Relaxed point defects in La2Ti3O9 (C2/m)

Each is one defect in a periodic cell, named by the atoms that it adds and removes. Nearby atoms may have rearranged, and its site needn't be the most stable one. Unless it was free, the lattice is the bulk crystal's, which may come from another functional.

Cr in place of one Ti atom (CrLa12O54Ti17, charge -4, atomic moments summing to 1.8 μB), loosely relaxed in r2SCAN:
84
Lattice="-5.4667 0 7.8039 -8.2038 8.1947 -0.0012 -8.2038 -8.1947 -0.0012" pbc="T T T"
O -10.646 -2.754 0.011
O -8.35 -0.018 0.015
O -2.704 0.031 0.012
O -10.686 2.759 0.015
La -0.126 -0.025 0.05
Ti -5.421 -2.744 1.842
Ti -13.641 0.001 1.814
Ti -5.427 2.743 1.844
Ti -8.191 -5.453 1.897
Ti -10.978 -2.732 1.868
O -6.929 -1.455 1.903
Ti -8.225 -0.007 1.892
Ti -2.803 -0.001 1.888
O -6.922 1.449 1.887
Ti -10.986 2.728 1.88
Ti -8.196 5.451 1.905
O -9.535 6.862 1.88
O -9.536 -6.857 1.986
O -12.328 -1.377 2.029
O -12.34 1.385 2.024
O -6.829 -4.102 2.1
O -9.506 -4.037 2.14
O -15.086 -1.309 2.113
O -15.091 1.31 2.148
O -9.555 1.387 2.144
O -12.279 -4.133 2.18
O -9.566 -1.378 2.216
O -4.127 -1.359 2.211
O -4.116 1.362 2.222
O -9.51 4.043 2.161
O -12.273 4.14 2.226
O -6.837 4.106 2.168
La -10.899 -5.458 3.887
O -8.236 -5.489 3.913
La -13.665 -2.699 3.851
O -11.038 -2.702 3.911
La -8.164 -2.749 3.91
O -16.498 -2.595 3.905
O -5.652 -2.638 3.901
O -18.941 -0.062 3.886
O -13.544 -0.002 3.908
La -10.99 0.006 3.873
O -7.967 0.036 3.903
La -5.484 0.01 3.878
O -11.011 2.618 3.908
O -5.629 2.633 3.895
La -13.671 2.701 3.861
La -8.174 2.735 3.918
La -10.891 5.484 3.9
La -16.38 -0.004 3.96
O -12.301 -6.844 5.574
O -9.536 -4.073 5.64
O -9.565 -1.35 5.562
O -9.571 1.354 5.617
O -12.281 4.128 5.589
O -9.535 4.078 5.613
O -12.356 6.898 5.631
O -15.003 -4.066 5.676
O -12.341 -4.071 5.669
O -14.973 -1.449 5.697
O -17.781 1.383 5.745
O -15.028 1.391 5.694
O -14.944 4.01 5.738
O -17.779 -1.371 5.835
Ti -13.661 -5.464 5.875
Ti -10.874 -2.72 5.91
O -12.346 -1.423 5.855
O -6.805 -1.339 5.91
Cr -13.68 -0.002 5.86
O -6.753 1.282 5.901
O -12.405 1.482 5.868
Ti -10.883 2.74 5.918
Ti -13.66 5.454 5.886
Ti -16.446 -2.72 5.965
Ti -19.099 0.005 5.956
Ti -8.261 -0.001 5.973
Ti -16.446 2.719 5.966
La -13.603 -2.598 7.721
La -13.649 2.57 7.737
O -13.602 -5.439 7.791
O -11.072 -2.83 7.784
O -19.494 0.036 7.783
O -11.112 2.874 7.786
O -13.562 5.395 7.797

N in place of one O atom (La12NO53Ti18, charge -1), relaxed in r2SCAN:
84
Lattice="-5.4667 0 7.8039 -8.2038 8.1947 -0.0012 -8.2038 -8.1947 -0.0012" pbc="T T T"
O -10.756 -2.817 0.021
La -8.186 -2.767 0.018
O -2.534 -0.123 0.001
O -8.189 0.139 0
O -10.769 2.641 0.021
La -8.207 2.743 0
O -8.227 5.591 0.01
Ti -5.399 -2.732 1.809
Ti -13.617 0.017 1.814
Ti -5.412 2.727 1.817
Ti -8.249 -5.52 1.918
Ti -10.998 -2.746 1.864
O -9.432 -1.496 1.949
Ti -8.187 -0.004 1.912
Ti -2.74 0.022 1.852
Ti -10.992 2.71 1.866
Ti -8.2 5.468 1.91
N -9.446 -6.967 2.003
O -6.985 -3.875 1.998
O -6.784 -1.286 2.031
O -15.206 -1.186 1.996
O -14.954 1.438 2.014
O -4.143 1.352 2.035
O -6.994 1.542 2.026
O -9.426 3.949 1.967
O -12.319 4.08 2.041
O -6.796 4.154 2.007
O -12.321 -1.369 2.052
O -12.308 -4.106 2.206
O -9.608 -4.114 2.231
O -12.291 1.346 2.238
O -9.613 1.328 2.215
O -4.12 -1.398 2.251
O -9.633 6.746 2.256
O -11.029 -8.024 3.935
La -10.936 -5.496 3.868
O -16.308 -2.81 3.908
La -13.676 -2.728 3.884
La -8.169 -2.739 3.9
O -10.954 -2.534 3.898
O -13.767 -0.122 3.899
O -8.155 -0.067 3.899
La -16.377 0.002 3.912
La -10.918 -0.021 3.896
La -5.449 0.006 3.866
O -5.531 2.633 3.895
O -16.265 2.713 3.917
La -13.686 2.741 3.87
La -8.183 2.738 3.927
O -10.942 2.934 3.909
O -13.74 5.326 3.919
La -10.953 5.456 3.886
O -12.276 -4.137 5.588
O -9.576 -4.109 5.58
O -17.767 -1.369 5.58
O -12.264 1.307 5.571
O -9.566 1.365 5.604
O -12.273 6.768 5.636
O -9.566 -1.362 5.732
O -6.706 -1.233 5.731
O -17.761 1.372 5.694
O -9.567 4.105 5.749
O -14.914 -3.967 5.763
O -12.447 -1.51 5.841
O -15.072 -1.336 5.831
O -6.877 1.401 5.792
O -14.902 1.504 5.768
O -12.453 -6.97 5.87
Ti -13.665 -5.463 5.9
Ti -10.864 -2.739 5.921
Ti -19.065 -0.007 5.915
Ti -13.67 -0.005 5.901
Ti -10.871 2.723 5.927
O -12.462 3.937 5.867
O -15.086 4.137 5.858
Ti -13.673 5.463 5.899
Ti -16.451 -2.724 5.979
Ti -8.246 0.002 5.973
Ti -16.448 2.75 5.971
La -13.652 -8.176 7.792
O -13.657 -5.326 7.791
O -11.104 -2.768 7.767
O -19.299 -0.045 7.778
O -11.128 2.659 7.777

N in place of one O atom (La12NO53Ti18, charge +1), loosely relaxed in r2SCAN:
84
Lattice="-5.4667 0 7.8039 -8.2038 8.1947 -0.0012 -8.2038 -8.1947 -0.0012" pbc="T T T"
La -8.137 -2.699 0.003
O -5.499 -2.665 0.023
O -10.683 -2.647 0.004
O -13.974 -0.073 0.013
O -8.268 0.037 0.014
O -10.769 2.604 0.026
O -8.328 -5.729 0.053
La -8.338 8.133 0.105
Ti -2.975 -0.004 1.694
Ti -11 -2.723 1.833
Ti -5.435 2.784 1.802
Ti -8.206 -5.464 1.947
O -6.898 -4.083 1.898
Ti -5.411 -2.732 1.859
O -6.916 -1.441 1.936
Ti -13.632 0.004 1.895
Ti -8.232 0.026 1.915
Ti -10.999 2.714 1.872
O -9.417 3.927 1.89
Ti -8.236 5.487 1.901
O -9.623 6.748 1.881
O -12.248 -4.166 2.008
O -12.336 -1.391 2.049
O -9.509 -4.028 2.104
O -15.136 -1.29 2.132
O -15.05 1.328 2.124
O -4.271 1.264 2.136
O -6.979 1.467 2.099
O -12.297 4.103 2.14
O -6.806 4.089 2.063
N -9.709 -6.979 2.228
O -9.565 -1.42 2.172
O -9.617 1.304 2.233
O -12.325 1.367 2.184
O -4.111 -1.395 2.387
O -10.307 -7.672 3.418
O -13.612 -5.352 3.932
La -10.996 -5.384 3.917
O -11.121 -2.772 3.935
O -5.718 -2.826 3.904
La -13.678 -2.745 3.89
La -8.215 -2.75 3.895
O -13.618 -0.087 3.907
O -8.052 -0.141 3.909
La -10.965 -0.039 3.879
La -5.563 0.02 3.889
O -16.324 2.758 3.919
La -13.685 2.754 3.895
La -8.205 2.781 3.906
O -10.849 2.896 3.89
La -10.889 5.405 3.905
O -8.278 5.363 3.879
La -16.249 0.017 4.019
O -12.206 6.862 5.409
O -12.304 -6.939 5.586
O -9.559 -4.101 5.642
O -9.556 -1.383 5.615
O -17.776 -1.318 5.574
O -9.58 1.347 5.557
O -12.32 1.391 5.648
O -15.008 -1.4 5.687
O -14.973 1.416 5.716
O -6.833 1.378 5.651
O -12.337 4.041 5.694
O -14.974 -4.027 5.793
O -17.789 1.362 5.765
O -9.545 4.104 5.821
Ti -13.702 -5.464 5.923
O -12.373 -1.443 5.87
O -6.665 -1.233 5.898
Ti -13.61 0.019 5.927
Ti -8.284 0.02 5.875
Ti -10.859 2.764 5.936
O -14.966 4.057 5.91
Ti -13.665 5.483 5.882
O -12.341 -4.086 5.965
Ti -16.461 -2.691 5.992
Ti -10.86 -2.745 5.98
Ti -16.491 2.707 6.004
Ti -19.108 0.007 6.074
O -8.094 0.097 7.721
O -11.181 2.676 7.773
La -13.693 2.831 7.777
O -13.481 5.503 7.77

N in place of one O atom (La12NO53Ti18, charge +3), loosely relaxed in r2SCAN:
84
Lattice="-5.4667 0 7.8039 -8.2038 8.1947 -0.0012 -8.2038 -8.1947 -0.0012" pbc="T T T"
O -8.334 -5.692 0.033
O -10.681 -2.715 0.025
O -5.525 -2.65 0.02
O -13.936 -0.036 0.018
O -8.196 0.032 0.028
La -0.074 0.02 0.008
O -10.86 2.592 0.007
O -5.696 2.636 0.016
La -8.269 2.783 -0.002
O -8.104 5.611 0.003
Ti -3.177 0.025 1.576
O -6.931 -4.049 1.848
Ti -5.428 -2.724 1.85
Ti -5.435 2.794 1.843
Ti -8.115 -5.414 1.928
Ti -11.005 -2.733 1.855
Ti -13.614 0.024 1.898
Ti -8.221 0.034 1.932
Ti -11.009 2.766 1.863
O -9.463 3.981 1.863
Ti -8.101 5.457 1.923
O -9.674 6.91 1.866
O -12.307 -4.122 2.028
O -6.909 -1.434 1.987
O -9.518 -1.493 2.114
O -12.317 -1.369 2.08
O -15.127 1.277 2.07
O -6.949 1.46 2.134
O -12.315 4.126 2.14
O -6.838 4.101 2.054
O -9.591 -4.199 2.17
O -15.12 -1.302 2.154
O -9.608 1.329 2.178
O -12.349 1.392 2.194
O -9.678 -7.22 2.271
O -4.185 -1.355 2.301
O -4.184 1.35 2.297
N -9.988 7.872 2.892
O -13.645 -5.309 3.93
O -5.697 -2.858 3.92
O -11.078 -2.778 3.931
La -8.222 -2.75 3.906
La -13.628 -2.722 3.934
O -8.123 -0.121 3.898
O -13.629 -0.039 3.932
La -10.948 -0.007 3.853
La -5.598 0.011 3.927
O -16.214 2.77 3.911
La -13.636 2.758 3.938
La -8.233 2.799 3.931
O -10.884 2.909 3.9
O -8.351 5.427 3.86
La -11.014 -5.354 3.974
La -10.922 5.391 3.977
La -16.125 0.054 4.162
O -12.209 6.877 5.44
O -17.823 1.347 5.5
O -12.317 -6.938 5.591
O -9.569 -4.114 5.642
O -9.55 -1.383 5.637
O -9.587 1.371 5.554
O -6.83 1.377 5.63
O -17.752 -1.309 5.666
O -12.283 1.394 5.662
O -15.01 -4.026 5.752
O -14.967 -1.415 5.752
O -12.337 -1.426 5.835
O -14.93 1.445 5.819
O -12.366 4.037 5.778
O -9.568 4.121 5.814
Ti -13.723 -5.429 5.919
O -12.348 -4.066 5.918
O -6.687 -1.226 5.855
Ti -8.294 0.034 5.856
Ti -13.709 5.473 5.915
Ti -16.47 -2.692 6.028
Ti -10.848 -2.724 5.994
Ti -13.541 0.039 5.952
Ti -16.492 2.733 5.993
Ti -10.855 2.768 5.988
O -15.011 4.079 5.959
Ti -19.096 -0.006 6.073
O -8.091 0.193 7.679
La -13.633 -2.63 7.791

N in place of one O atom (La12NO53Ti18, atomic moments summing to 0.7 μB), loosely relaxed in r2SCAN:
84
Lattice="-5.4667 0 7.8039 -8.2038 8.1947 -0.0012 -8.2038 -8.1947 -0.0012" pbc="T T T"
O -8.377 -5.456 0.023
O -10.621 -2.845 0.012
La -8.115 -2.678 0.002
O -5.541 -2.738 -0.001
O -13.906 -0.101 0.01
La -16.408 0.017 0.04
O -10.856 2.612 0.001
Ti -10.979 -2.735 1.836
Ti -5.403 -2.698 1.842
Ti -13.606 -0.018 1.82
Ti -5.425 2.76 1.812
Ti -8.223 -5.446 1.926
O -6.971 -3.99 1.894
Ti -8.216 0.023 1.913
Ti -2.824 0.028 1.858
Ti -11.02 2.725 1.855
O -9.434 3.957 1.856
Ti -8.196 5.472 1.877
O -9.429 -1.523 2.009
O -12.246 -1.326 2.028
O -6.804 -1.35 1.979
O -15.127 1.297 2.007
O -4.173 1.338 1.963
O -9.496 6.863 1.962
O -12.313 -4.084 2.085
O -15.06 -1.34 2.126
O -9.624 1.3 2.132
O -6.96 1.486 2.104
O -9.563 -6.877 2.219
O -12.352 1.393 2.212
O -12.302 4.108 2.157
O -6.815 4.097 2.196
O -9.609 -4.127 2.278
O -4.069 -1.388 2.263
N -10.95 -8.148 3.906
O -13.52 -5.554 3.907
La -10.987 -5.423 3.883
O -5.691 -2.842 3.891
La -13.651 -2.717 3.881
La -8.195 -2.713 3.901
O -11.049 -2.613 3.921
O -13.682 -0.08 3.903
O -8.167 -0.117 3.89
La -16.363 -0.035 3.925
La -10.938 -0.001 3.901
La -5.515 0.069 3.888
La -13.693 2.737 3.881
O -16.191 2.77 3.921
La -8.227 2.774 3.92
O -10.803 2.859 3.88
La -10.896 5.425 3.919
O -8.367 5.444 3.888
O -12.245 6.778 5.514
O -9.571 -4.11 5.571
O -14.989 -4.045 5.6
O -9.613 1.33 5.645
O -17.814 1.387 5.584
O -12.321 1.378 5.605
O -6.897 1.401 5.627
O -14.997 -1.425 5.727
O -9.523 -1.387 5.705
O -12.377 4.006 5.664
O -12.333 -4.095 5.8
O -17.717 -1.348 5.782
O -6.677 -1.231 5.818
O -14.982 1.413 5.759
O -9.566 4.088 5.814
O -12.493 -6.992 5.923
Ti -13.672 -5.458 5.918
O -12.367 -1.445 5.866
Ti -19.067 -0.02 5.944
Ti -13.662 0.008 5.889
Ti -10.883 2.747 5.948
O -15.003 4.065 5.937
Ti -13.66 5.482 5.878
Ti -16.447 -2.738 5.997
Ti -10.84 -2.705 5.952
Ti -8.253 0.049 5.982
Ti -16.471 2.741 5.957
O -13.674 0.078 7.801
O -7.965 0.09 7.794
La -13.747 2.747 7.766
O -11.252 2.741 7.785
O -13.496 5.509 7.778

N in place of one O atom (La12NO53Ti18, charge +2, atomic moments summing to 0.7 μB), loosely relaxed in r2SCAN:
84
Lattice="-5.4667 0 7.8039 -8.2038 8.1947 -0.0012 -8.2038 -8.1947 -0.0012" pbc="T T T"
O -8.306 -5.682 0.035
O -10.708 -2.674 0.01
La -8.159 -2.658 0.002
O -5.511 -2.638 0.031
O -13.979 -0.103 0.02
O -8.237 -0.005 0.022
La -0.127 -0.039 0.036
O -10.782 2.611 0.025
La -8.233 2.855 0.006
Ti -3.003 -0.083 1.665
Ti -10.995 -2.736 1.847
Ti -5.43 2.77 1.818
Ti -8.153 -5.422 1.938
O -6.877 -4.078 1.884
Ti -5.414 -2.737 1.872
Ti -13.634 -0.021 1.896
Ti -8.223 0.025 1.921
Ti -11.019 2.72 1.866
O -9.464 3.968 1.918
Ti -8.221 5.501 1.918
O -6.894 -1.441 1.987
O -6.854 4.044 2.036
O -9.566 6.848 1.957
N -9.73 -6.941 2.114
O -12.282 -4.145 2.059
O -9.537 -4.079 2.118
O -9.533 -1.454 2.144
O -12.311 -1.366 2.071
O -15.198 1.218 2.06
O -4.222 1.256 2.1
O -6.956 1.438 2.111
O -12.302 4.104 2.137
O -15.064 -1.373 2.185
O -9.613 1.313 2.196
O -12.379 1.383 2.164
O -4.096 -1.415 2.419
O -10.232 -7.49 3.271
O -13.645 -5.389 3.931
O -5.697 -2.877 3.908
O -11.096 -2.762 3.935
La -13.682 -2.737 3.885
La -8.206 -2.745 3.915
O -8.087 -0.11 3.908
O -13.649 -0.042 3.915
La -10.963 -0.021 3.864
La -5.567 0.033 3.89
O -16.295 2.732 3.907
La -13.664 2.745 3.937
La -8.212 2.78 3.902
O -10.882 2.851 3.896
O -8.26 5.345 3.895
La -10.89 5.364 3.934
La -11.042 -5.29 4.051
La -16.203 -0.009 4.088
O -12.219 6.854 5.428
O -17.782 -1.317 5.537
O -12.291 -6.95 5.577
O -9.572 -1.375 5.601
O -9.57 1.357 5.582
O -9.555 -4.092 5.656
O -15.006 -1.412 5.718
O -6.814 1.339 5.714
O -17.793 1.351 5.737
O -12.301 1.373 5.669
O -12.343 4.024 5.724
O -14.98 -4.034 5.799
O -12.383 -1.458 5.844
O -6.689 -1.265 5.829
O -14.965 1.406 5.757
O -9.56 4.103 5.814
Ti -13.721 -5.446 5.945
O -12.329 -4.096 5.923
Ti -13.595 0.032 5.945
Ti -8.289 0.026 5.864
O -14.969 4.043 5.921
Ti -13.669 5.481 5.884
Ti -16.473 -2.705 5.998
Ti -10.853 -2.704 6.003
Ti -16.488 2.708 6.006
Ti -10.861 2.75 5.968
Ti -19.11 -0.004 6.086
O -8.121 -0.045 7.706
O -11.174 2.664 7.792
O -13.528 5.542 7.784
